Relaxed crystal structures

MgRuRhSb (P4/nmm), relaxed in r2SCAN:
{"group": "P4/nmm", "origin": 2, "cell": {"a": 4.447, "c": 6.228}, "sites": [["Mg", "2c", 0.25, 0.25, 0.254], ["Ru", "2a", 0.75, 0.25, 0], ["Sb", "2c", 0.25, 0.25, 0.7586], ["Rh", "2b", 0.75, 0.25, 0.5]]}

MgRuIrSb (P4/nmm), relaxed in r2SCAN:
{"group": "P4/nmm", "origin": 2, "cell": {"a": 4.454, "c": 6.257}, "sites": [["Mg", "2c", 0.25, 0.25, 0.2521], ["Ru", "2a", 0.75, 0.25, 0], ["Sb", "2c", 0.25, 0.25, 0.7622], ["Ir", "2b", 0.75, 0.25, 0.5]]}

LiRuRhSb (P4/nmm), no spin, relaxed in r2SCAN:
{"group": "P4/nmm", "origin": 2, "cell": {"a": 4.342, "c": 6.099}, "sites": [["Li", "2c", 0.25, 0.25, 0.2542], ["Ru", "2a", 0.75, 0.25, 0], ["Sb", "2c", 0.25, 0.25, 0.7591], ["Rh", "2b", 0.75, 0.25, 0.5]]}

LiRuRhSb (P4/nmm), relaxed in r2SCAN:
{"group": "P4/nmm", "origin": 2, "cell": {"a": 4.342, "c": 6.1}, "sites": [["Li", "2c", 0.25, 0.25, 0.2542], ["Ru", "2a", 0.75, 0.25, 0], ["Sb", "2c", 0.25, 0.25, 0.7591], ["Rh", "2b", 0.75, 0.25, 0.5]]}

ScRuRhSb (P4/nmm), relaxed in r2SCAN:
{"group": "P4/nmm", "origin": 2, "cell": {"a": 4.574, "c": 6.211}, "sites": [["Sc", "2c", 0.25, 0.25, 0.2521], ["Ru", "2a", 0.75, 0.25, 0], ["Sb", "2c", 0.25, 0.25, 0.7476], ["Rh", "2b", 0.75, 0.25, 0.5]]}

RuRhZnSb (P4/nmm), relaxed in r2SCAN:
{"group": "P4/nmm", "origin": 2, "cell": {"a": 4.403, "c": 6.168}, "sites": [["Zn", "2c", 0.25, 0.25, 0.2505], ["Ru", "2a", 0.75, 0.25, 0], ["Sb", "2c", 0.25, 0.25, 0.7561], ["Rh", "2b", 0.75, 0.25, 0.5]]}

LiRhIrSb (P4/nmm), no spin, relaxed in r2SCAN:
{"group": "P4/nmm", "origin": 2, "cell": {"a": 4.263, "c": 6.39}, "sites": [["Li", "2c", 0.25, 0.25, 0.2503], ["Ir", "2a", 0.75, 0.25, 0], ["Sb", "2c", 0.25, 0.25, 0.7471], ["Rh", "2b", 0.75, 0.25, 0.5]]}

LiCoRhSb (P4/nmm), relaxed in r2SCAN:
{"group": "P4/nmm", "origin": 2, "cell": {"a": 4.253, "c": 6.025}, "sites": [["Li", "2c", 0.25, 0.25, 0.2448], ["Co", "2a", 0.75, 0.25, 0], ["Sb", "2c", 0.25, 0.25, 0.768], ["Rh", "2b", 0.75, 0.25, 0.5]]}

CeMnSbO (P4/nmm), relaxed in r2SCAN:
{"group": "P4/nmm", "origin": 2, "cell": {"a": 4.213, "c": 9.492}, "sites": [["Ce", "2c", 0.25, 0.25, 0.3821], ["Mn", "2a", 0.75, 0.25, 0], ["Sb", "2c", 0.25, 0.25, 0.8187], ["O", "2b", 0.75, 0.25, 0.5]]}
